Relaxed structures from a DFT study of Tc on In's site in In2O3 (Ia-3)

They can include metastable forms and reference structures, such as a clean host or a free molecule. Learned potentials proposed many of the starting structures, and made any amorphous part.

A periodic cell (In63O96Tc, charge +1, net moment 3 μB), relaxed in DD-r2SCAN (23.2% exact exchange):
160
Lattice="-10.079 0 10.079 -10.079 0 -10.079 0 -10.079 -10.079" pbc="T T T"
O -8.928 -8.973 -16.673
O -11.734 -8.83 -16.311
In -10.079 -7.571 -15.466
In -7.562 -9.743 -15.112
O -13.551 -8.893 -14.014
O -11.186 -6.595 -13.966
O -8.981 -8.526 -13.931
O -6.229 -8.973 -13.557
In -12.597 -7.562 -12.601
In -7.56 -7.559 -12.598
In -10.416 -5.034 -12.6
O -11.265 -8.969 -11.637
O -8.891 -6.146 -11.639
O -14.01 -8.522 -11.271
O -6.14 -6.593 -11.265
O -11.186 -3.479 -11.267
O -8.514 -8.888 -11.178
O -3.934 -8.524 -11.23
O -11.636 -6.225 -11.204
In -10.076 -7.559 -10.419
In -12.597 -9.738 -10.077
In -2.533 -9.731 -10.079
In -7.558 -5.375 -10.084
In -12.599 -4.699 -10.082
In -15.118 -7.562 -9.738
In -5.041 -7.548 -9.73
In -10.074 -2.518 -9.742
O -16.678 -8.894 -8.968
O -6.558 -8.892 -8.966
O -13.56 -6.228 -8.975
O -8.519 -3.851 -8.972
O -11.635 -1.152 -8.972
O -11.183 -8.52 -8.89
O -8.955 -6.596 -8.892
O -3.386 -6.289 -8.885
O -14.009 -3.481 -8.893
O -1.194 -8.425 -8.829
O -13.931 -8.976 -8.519
O -16.313 -6.149 -8.521
O -6.192 -6.146 -8.523
O -11.266 -3.914 -8.523
O -8.893 -1.099 -8.525
O -3.791 -8.886 -8.424
In -17.642 -7.562 -7.561
In -12.6 -7.559 -7.559
In -7.557 -7.557 -7.556
Tc -2.521 -7.559 -7.559
In -14.779 -5.041 -7.561
In -9.739 -5.036 -7.559
In -12.602 -2.517 -7.561
In -7.56 -2.52 -7.559
In -10.428 -0.001 -7.57
In -5.381 -10.072 -7.54
In -4.692 -5.039 -7.547
O -1.25 -6.233 -6.693
O -8.887 -8.97 -6.596
O -11.268 -6.143 -6.598
O -16.314 -3.938 -6.598
O -6.227 -3.94 -6.592
O -13.933 -1.104 -6.607
O -3.847 -6.694 -6.288
O -16.244 -8.523 -6.225
O -6.144 -8.511 -6.225
O -14.016 -6.599 -6.227
O -18.642 -6.227 -6.151
O -8.98 -3.474 -6.23
O -11.192 -1.517 -6.226
O -11.639 -8.89 -6.142
O -8.521 -6.225 -6.149
O -3.485 -3.888 -6.145
O -13.562 -3.847 -6.148
O -6.601 -1.189 -6.146
In -10.081 -7.557 -5.379
In -15.125 -2.525 -5.38
In -5.046 -2.522 -5.375
In -7.566 -9.738 -5.033
In -12.602 -5.38 -5.04
In -2.509 -5.388 -5.038
In -17.647 -4.7 -5.042
In -7.566 -4.698 -5.035
In -12.618 -0.341 -5.046
In -15.123 -7.56 -4.698
In -5.033 -7.578 -4.698
In -10.083 -2.512 -4.699
O -13.564 -8.893 -3.913
O -16.686 -6.231 -3.939
O -6.589 -6.235 -3.944
O -1.554 -3.853 -3.94
O -11.639 -3.845 -3.937
O -16.228 -3.486 -3.851
O -14.018 -1.558 -3.853
O -8.525 -1.19 -3.93
O -8.978 -8.52 -3.844
O -11.189 -6.597 -3.846
O -6.149 -3.485 -3.849
O -3.934 -1.561 -3.85
O -6.226 -8.977 -3.481
O -3.853 -6.152 -3.522
O -13.934 -6.15 -3.48
O -18.969 -3.931 -3.484
O -8.892 -3.931 -3.485
O -11.276 -1.095 -3.491
In -9.74 -10.076 -2.511
In -12.602 -7.557 -2.516
In -7.56 -7.559 -2.519
In -15.461 -5.036 -2.525
In -10.421 -5.034 -2.524
In -5.38 -5.042 -2.527
In -17.637 -2.518 -2.521
In -12.6 -2.52 -2.519
In -7.562 -2.522 -2.517
In -2.521 -2.52 -2.519
In -14.778 -0.006 -2.514
In -9.738 -0.003 -2.513
In -4.704 -0.006 -2.517
O -8.894 -6.141 -1.557
O -3.849 -3.94 -1.565
O -16.307 -1.108 -1.553
O -6.23 -1.108 -1.554
O -11.267 -8.967 -1.517
O -13.923 -3.945 -1.547
O -6.142 -6.598 -1.194
O -11.181 -3.482 -1.185
O -19.05 -1.555 -1.189
O -8.971 -1.554 -1.187
O -8.532 -8.883 -1.094
O -11.648 -6.226 -1.103
O -16.674 -3.85 -1.108
O -6.594 -3.852 -1.108
O -13.561 -1.195 -1.101
O -3.487 -1.187 -1.099
In -10.087 -7.541 -0.34
In -15.116 -2.528 -0.339
In -5.044 -2.526 -0.341
In -7.555 -5.381 -0.005
In -12.581 -4.699 0.008
In -17.633 -0.342 -0.003
In -7.552 -0.34 0.004
In -10.075 -2.514 0.342
O -8.522 -3.854 1.102
O -11.638 -1.193 1.11
O -8.976 -6.608 1.187
O -14.007 -3.522 1.188
O -16.219 -1.566 1.192
O -6.135 -1.548 1.196
O -11.266 -3.936 1.569
O -8.885 -1.102 1.559
In -9.739 -5.047 2.502
In -12.597 -2.523 2.523
In -7.56 -2.52 2.52
In -15.46 -0.004 2.521
In -10.42 0.001 2.523
O -13.934 -1.125 3.484
O -8.985 -3.492 3.844
O -11.19 -1.558 3.855
O -6.598 -1.186 3.938
In -12.6 -0.341 5.044
In -10.077 -2.514 5.382
O -8.526 -1.188 6.149
O -11.271 -1.1 6.606

A periodic cell (In63O96Tc, charge +3, net moment 1 μB), relaxed in r2SCAN:
160
Lattice="-10.1569 0 10.1569 -10.1569 0 -10.1569 0 -10.1569 -10.1569" pbc="T T T"
In -10.477 -10.126 -17.744
O -8.959 -9.024 -16.8
O -11.738 -8.938 -16.39
In -10.136 -7.593 -15.557
In -7.618 -9.817 -15.235
O -13.67 -8.949 -14.119
O -9.043 -8.594 -14.034
O -11.279 -6.643 -14.034
O -6.278 -9.024 -13.669
In -14.895 -10.155 -12.694
In -4.76 -10.126 -12.725
In -12.694 -7.615 -12.684
In -7.637 -7.606 -12.71
In -10.492 -5.083 -12.697
O -11.344 -9.04 -11.723
O -8.959 -6.195 -11.718
O -14.115 -8.59 -11.355
O -6.184 -6.648 -11.393
O -11.286 -3.48 -11.356
O -8.559 -8.956 -11.255
O -3.88 -8.621 -11.292
O -11.724 -6.254 -11.269
In -10.157 -7.621 -10.492
Tc -2.54 -9.899 -10.156
In -12.697 -9.822 -10.156
In -7.619 -5.424 -10.165
In -12.697 -4.72 -10.156
In -5.095 -7.566 -9.874
In -15.237 -7.621 -9.821
In -10.098 -2.591 -9.843
O -11.817 -1.06 -9.163
O -16.835 -8.956 -9.058
O -6.502 -8.97 -9.043
O -11.278 -8.59 -8.957
O -1.2 -8.621 -9.02
O -9.023 -6.657 -8.953
O -3.507 -6.361 -9.046
O -13.67 -6.254 -9.043
O -8.573 -3.895 -9.033
O -14.107 -3.48 -8.956
O -3.671 -9.352 -8.854
O -14.05 -9.039 -8.589
O -16.434 -6.195 -8.594
O -6.264 -6.198 -8.604
O -11.342 -3.88 -8.591
O -9.035 -1.131 -8.609
In -10.499 -10.155 -7.618
In -17.757 -7.606 -7.602
In -12.7 -7.615 -7.628
In -7.597 -7.61 -7.611
In -2.466 -7.543 -7.603
In -14.902 -5.083 -7.615
In -9.808 -5.077 -7.612
In -4.747 -5.08 -7.6
In -12.715 -2.559 -7.583
In -7.62 -2.54 -7.606
O -11.355 -6.177 -6.654
O -16.434 -3.959 -6.653
O -14.034 -1.072 -6.686
O -8.937 -9.038 -6.65
O -1.177 -6.166 -6.628
O -6.282 -3.965 -6.64
O -16.35 -8.594 -6.278
O -6.157 -8.603 -6.296
O -3.949 -6.676 -6.297
O -14.115 -6.643 -6.279
O -9.052 -3.5 -6.281
O -11.289 -1.546 -6.33
O -11.724 -8.949 -6.194
O -18.737 -6.27 -6.189
O -8.584 -6.279 -6.189
O -13.679 -3.87 -6.189
O -3.516 -3.887 -6.18
O -6.653 -1.197 -6.195
In -10.159 -7.617 -5.43
In -15.245 -2.541 -5.415
In -5.079 -2.534 -5.41
In -7.618 -9.81 -5.078
In -12.693 -5.416 -5.093
In -2.544 -5.416 -5.062
In -17.775 -4.73 -5.078
In -7.618 -4.732 -5.078
In -12.702 -0.322 -5.075
In -15.257 -7.593 -4.756
In -5.078 -7.617 -4.726
In -10.158 -2.534 -4.745
O -16.814 -6.27 -3.967
O -6.652 -6.279 -3.966
O -11.721 -3.887 -3.976
O -1.557 -3.87 -3.967
O -8.584 -1.197 -3.96
O -13.655 -8.938 -3.923
O -9.08 -8.603 -3.859
O -11.288 -6.676 -3.859
O -16.351 -3.505 -3.883
O -6.185 -3.5 -3.875
O -14.117 -1.562 -3.9
O -3.948 -1.546 -3.826
O -6.299 -9.037 -3.506
O -14.06 -6.166 -3.528
O -3.882 -6.178 -3.502
O -19.116 -3.958 -3.503
O -8.955 -3.965 -3.515
O -11.352 -1.119 -3.535
In -12.771 -7.543 -2.553
In -15.59 -5.055 -2.55
In -10.49 -5.08 -2.555
In -2.522 -2.559 -2.573
In -7.639 -7.61 -2.545
In -5.429 -5.077 -2.543
In -17.752 -2.548 -2.544
In -12.697 -2.547 -2.547
In -7.617 -2.54 -2.549
In -9.812 -0.004 -2.534
O -8.973 -6.198 -1.551
O -14.028 -3.981 -1.563
O -3.895 -3.88 -1.564
O -16.441 -1.102 -1.563
O -6.201 -1.131 -1.546
O -11.566 -9.352 -1.301
O -6.213 -6.657 -1.202
O -11.269 -3.548 -1.203
O -19.176 -1.585 -1.202
O -9.018 -1.571 -1.199
O -8.735 -8.97 -1.113
O -11.73 -6.361 -1.109
O -16.799 -3.881 -1.11
O -6.663 -3.895 -1.123
O -13.665 -1.21 -1.122
O -3.42 -1.06 -0.992
In -10.142 -7.566 -0.282
In -5.139 -2.592 -0.312
In -15.233 -2.541 -0.333
In -7.618 -5.424 0.009
In -12.697 -4.746 0.001
In -17.785 -0.34 0.001
In -7.608 -0.34 0
In -10.16 -2.541 0.334
O -8.594 -3.881 1.111
O -11.728 -1.21 1.123
O -9.053 -6.648 1.237
O -14.124 -3.548 1.204
O -16.376 -1.571 1.2
O -6.218 -1.585 1.203
O -11.366 -3.981 1.564
O -8.953 -1.101 1.565
In -12.696 -2.547 2.549
In -7.641 -2.548 2.545
In -15.581 -0.004 2.535
In -9.804 -5.055 2.552
In -5.473 -0.059 2.562
O -14.042 -1.119 3.536
O -9.043 -3.505 3.884
O -11.277 -1.562 3.901
O -6.66 -1.212 3.976
In -12.692 -0.322 5.076
In -10.149 -2.541 5.416
O -8.577 -1.212 6.183
O -11.36 -1.072 6.687
In -9.764 -0.059 7.597

A periodic cell (In63O96Tc, charge +2, net moment 2 μB), relaxed in r2SCAN:
160
Lattice="-10.1569 0 10.1569 -10.1569 0 -10.1569 0 -10.1569 -10.1569" pbc="T T T"
In -10.495 -10.139 -17.76
O -8.964 -9.034 -16.808
O -11.734 -8.949 -16.378
In -10.146 -7.605 -15.569
In -7.618 -9.815 -15.235
O -13.668 -8.951 -14.119
O -9.04 -8.591 -14.038
O -11.276 -6.645 -14.038
O -6.273 -9.033 -13.661
In -14.894 -10.155 -12.695
In -4.742 -10.139 -12.71
In -12.695 -7.614 -12.689
In -7.627 -7.612 -12.704
In -10.494 -5.081 -12.698
O -11.346 -9.039 -11.726
O -8.957 -6.196 -11.721
O -14.117 -8.587 -11.355
O -6.177 -6.658 -11.377
O -11.28 -3.491 -11.355
O -8.568 -8.959 -11.261
O -3.881 -8.631 -11.289
O -11.725 -6.259 -11.271
In -10.156 -7.62 -10.495
In -12.697 -9.817 -10.156
Tc -2.54 -9.846 -10.156
In -7.615 -5.426 -10.161
In -12.697 -4.723 -10.156
In -15.238 -7.62 -9.817
In -5.082 -7.592 -9.845
In -10.126 -2.564 -9.833
O -11.812 -1.079 -9.151
O -16.826 -8.959 -9.052
O -6.556 -8.967 -9.039
O -11.277 -8.587 -8.958
O -1.199 -8.631 -9.024
O -9.03 -6.655 -8.954
O -13.669 -6.259 -9.042
O -3.511 -6.323 -9.043
O -8.582 -3.89 -9.038
O -14.113 -3.491 -8.958
O -3.712 -9.208 -8.78
O -14.047 -9.039 -8.587
O -16.437 -6.196 -8.591
O -6.267 -6.2 -8.597
O -11.348 -3.893 -8.59
O -9.018 -1.127 -8.602
In -10.499 -10.154 -7.617
In -17.766 -7.612 -7.609
In -12.698 -7.614 -7.624
In -7.603 -7.615 -7.612
In -2.509 -7.586 -7.613
In -14.9 -5.082 -7.614
In -9.811 -5.075 -7.616
In -4.742 -5.078 -7.608
In -12.717 -2.543 -7.603
In -7.621 -2.541 -7.612
O -11.356 -6.179 -6.652
O -16.435 -3.961 -6.651
O -14.038 -1.083 -6.673
O -8.943 -9.039 -6.646
O -1.19 -6.188 -6.646
O -6.28 -3.964 -6.643
O -16.353 -8.591 -6.275
O -6.159 -8.602 -6.296
O -3.957 -6.67 -6.291
O -14.117 -6.645 -6.275
O -9.048 -3.503 -6.279
O -11.287 -1.557 -6.321
O -11.725 -8.951 -6.194
O -18.742 -6.273 -6.192
O -8.585 -6.278 -6.191
O -13.675 -3.871 -6.192
O -3.513 -3.885 -6.184
O -6.652 -1.198 -6.195
In -10.157 -7.616 -5.427
In -15.244 -2.539 -5.419
In -5.078 -2.536 -5.411
In -7.618 -9.817 -5.078
In -12.697 -5.419 -5.084
In -2.54 -5.419 -5.072
In -17.775 -4.734 -5.078
In -7.618 -4.733 -5.078
In -12.701 -0.329 -5.076
In -15.247 -7.605 -4.744
In -5.079 -7.616 -4.729
In -10.159 -2.536 -4.744
O -16.808 -6.273 -3.964
O -6.651 -6.278 -3.965
O -11.723 -3.885 -3.972
O -1.562 -3.871 -3.964
O -8.584 -1.198 -3.961
O -13.659 -8.949 -3.935
O -9.077 -8.602 -3.859
O -11.279 -6.67 -3.865
O -16.349 -3.508 -3.882
O -6.188 -3.503 -3.877
O -14.117 -1.563 -3.895
O -3.949 -1.557 -3.834
O -6.293 -9.039 -3.51
O -14.046 -6.188 -3.51
O -3.881 -6.179 -3.503
O -19.115 -3.961 -3.505
O -8.957 -3.964 -3.513
O -11.351 -1.118 -3.53
In -2.52 -2.543 -2.553
In -12.727 -7.586 -2.543
In -7.633 -7.615 -2.544
In -15.582 -5.067 -2.545
In -10.494 -5.078 -2.548
In -5.425 -5.075 -2.54
In -17.76 -2.546 -2.543
In -12.697 -2.543 -2.545
In -7.615 -2.541 -2.544
In -9.811 -0.003 -2.537
O -8.97 -6.2 -1.559
O -14.031 -3.972 -1.566
O -3.888 -3.893 -1.566
O -16.438 -1.107 -1.566
O -6.218 -1.128 -1.554
O -11.524 -9.208 -1.376
O -6.207 -6.655 -1.201
O -11.27 -3.529 -1.201
O -19.186 -1.579 -1.199
O -9.022 -1.571 -1.198
O -8.681 -8.967 -1.116
O -11.726 -6.323 -1.113
O -16.8 -3.885 -1.113
O -6.655 -3.89 -1.117
O -13.665 -1.203 -1.121
O -3.424 -1.079 -1.004
In -10.155 -7.592 -0.31
In -5.111 -2.564 -0.323
In -15.234 -2.54 -0.338
In -7.621 -5.426 0.005
In -12.697 -4.741 0.001
In -17.782 -0.342 0
In -7.611 -0.342 0.001
In -10.159 -2.54 0.339
O -8.593 -3.885 1.114
O -11.728 -1.203 1.122
O -9.059 -6.659 1.221
O -14.123 -3.529 1.202
O -16.371 -1.571 1.199
O -6.208 -1.579 1.2
O -11.362 -3.972 1.567
O -8.956 -1.107 1.567
In -9.811 -5.067 2.546
In -12.696 -2.543 2.546
In -7.634 -2.546 2.544
In -15.582 -0.003 2.538
In -5.441 -0.036 2.538
O -14.042 -1.118 3.532
O -9.044 -3.508 3.883
O -11.276 -1.563 3.896
O -6.653 -1.205 3.965
In -12.692 -0.329 5.078
In -10.149 -2.539 5.42
O -8.583 -1.205 6.194
O -11.356 -1.083 6.675
In -9.795 -0.036 7.62

A periodic cell (In63O96Tc, charge +1, net moment 3 μB), relaxed in r2SCAN:
160
Lattice="-10.1569 0 10.1569 -10.1569 0 -10.1569 0 -10.1569 -10.1569" pbc="T T T"
O -8.998 -9.042 -16.803
O -11.827 -8.9 -16.441
In -10.157 -7.631 -15.586
In -7.62 -9.818 -15.229
O -13.655 -8.963 -14.121
O -11.273 -6.647 -14.075
O -9.048 -8.591 -14.04
O -6.276 -9.04 -13.661
In -12.694 -7.62 -12.698
In -7.619 -7.618 -12.696
In -10.497 -5.072 -12.697
O -11.351 -9.037 -11.728
O -8.961 -6.195 -11.73
O -14.117 -8.586 -11.357
O -6.189 -6.644 -11.351
O -11.274 -3.505 -11.353
O -8.578 -8.958 -11.266
O -3.964 -8.589 -11.316
O -11.727 -6.272 -11.292
In -10.154 -7.618 -10.501
In -12.695 -9.813 -10.155
In -2.553 -9.806 -10.157
In -7.617 -5.417 -10.162
In -12.697 -4.734 -10.16
In -15.235 -7.62 -9.812
In -5.08 -7.605 -9.805
In -10.152 -2.538 -9.817
O -16.808 -8.964 -9.036
O -6.609 -8.962 -9.034
O -11.271 -8.585 -8.96
O -9.022 -6.648 -8.963
O -13.664 -6.275 -9.043
O -3.41 -6.336 -8.95
O -8.584 -3.882 -9.039
O -14.116 -3.507 -8.963
O -11.726 -1.16 -9.041
O -1.207 -8.488 -8.899
O -14.04 -9.044 -8.584
O -16.437 -6.198 -8.585
O -6.239 -6.194 -8.588
O -11.351 -3.943 -8.587
O -8.963 -1.11 -8.59
O -3.822 -8.951 -8.487
In -5.423 -10.15 -7.599
In -17.778 -7.621 -7.619
In -12.697 -7.618 -7.617
In -7.616 -7.615 -7.615
Tc -2.54 -7.618 -7.617
In -14.892 -5.08 -7.619
In -9.813 -5.075 -7.617
In -4.728 -5.078 -7.604
In -12.699 -2.537 -7.62
In -7.619 -2.539 -7.617
In -10.509 -0.001 -7.63
O -1.258 -6.284 -6.747
O -11.354 -6.192 -6.65
O -14.042 -1.114 -6.66
O -8.957 -9.038 -6.649
O -16.439 -3.966 -6.65
O -6.274 -3.969 -6.643
O -16.372 -8.588 -6.271
O -6.193 -8.575 -6.272
O -14.123 -6.651 -6.274
O -3.874 -6.748 -6.335
O -9.048 -3.499 -6.277
O -11.28 -1.53 -6.273
O -11.73 -8.961 -6.191
O -18.785 -6.274 -6.2
O -8.586 -6.272 -6.198
O -13.665 -3.878 -6.197
O -3.511 -3.918 -6.193
O -6.653 -1.197 -6.195
In -10.159 -7.616 -5.422
In -15.241 -2.545 -5.423
In -5.085 -2.541 -5.417
In -7.624 -9.812 -5.072
In -12.699 -5.423 -5.079
In -2.527 -5.43 -5.077
In -17.784 -4.735 -5.081
In -7.625 -4.734 -5.074
In -12.715 -0.343 -5.085
In -15.24 -7.618 -4.733
In -5.072 -7.636 -4.735
In -10.161 -2.531 -4.735
O -16.816 -6.278 -3.968
O -6.641 -6.282 -3.973
O -11.73 -3.876 -3.966
O -1.567 -3.884 -3.968
O -8.59 -1.198 -3.959
O -13.667 -8.964 -3.942
O -9.046 -8.585 -3.875
O -11.277 -6.65 -3.877
O -16.355 -3.511 -3.883
O -6.198 -3.51 -3.88
O -14.124 -1.571 -3.884
O -3.963 -1.574 -3.881
O -6.273 -9.045 -3.507
O -14.043 -6.199 -3.506
O -3.884 -6.201 -3.548
O -19.117 -3.96 -3.51
O -8.963 -3.96 -3.51
O -11.361 -1.105 -3.517
In -9.815 -10.154 -2.53
In -12.7 -7.616 -2.536
In -7.619 -7.618 -2.539
In -15.581 -5.075 -2.545
In -10.503 -5.073 -2.544
In -5.423 -5.082 -2.547
In -17.773 -2.537 -2.541
In -12.697 -2.539 -2.539
In -7.621 -2.542 -2.536
In -2.54 -2.539 -2.539
In -14.891 -0.005 -2.533
In -9.813 -0.003 -2.533
In -4.74 -0.006 -2.537
O -8.964 -6.191 -1.57
O -14.033 -3.974 -1.561
O -3.88 -3.969 -1.579
O -16.431 -1.118 -1.567
O -6.277 -1.119 -1.567
O -11.353 -9.035 -1.529
O -6.192 -6.65 -1.202
O -11.27 -3.508 -1.193
O -19.196 -1.568 -1.197
O -9.039 -1.568 -1.194
O -8.596 -8.953 -1.104
O -11.739 -6.272 -1.113
O -16.804 -3.881 -1.118
O -6.647 -3.884 -1.118
O -13.664 -1.203 -1.112
O -3.513 -1.195 -1.109
In -10.165 -7.6 -0.342
In -15.233 -2.548 -0.343
In -5.083 -2.545 -0.344
In -7.613 -5.423 -0.005
In -12.679 -4.736 0.008
In -17.769 -0.345 -0.003
In -7.61 -0.343 0.004
In -10.153 -2.534 0.346
O -8.587 -3.885 1.113
O -11.729 -1.201 1.12
O -9.044 -6.66 1.195
O -14.114 -3.549 1.196
O -16.346 -1.579 1.2
O -6.184 -1.561 1.204
O -11.352 -3.964 1.582
O -8.956 -1.112 1.573
In -9.815 -5.086 2.522
In -12.695 -2.542 2.543
In -7.619 -2.539 2.54
In -15.581 -0.004 2.54
In -10.502 0.001 2.542
O -14.043 -1.136 3.51
O -9.053 -3.517 3.876
O -11.278 -1.572 3.886
O -6.65 -1.194 3.967
In -12.697 -0.344 5.083
In -10.155 -2.533 5.424
O -8.591 -1.195 6.198
O -11.357 -1.11 6.658
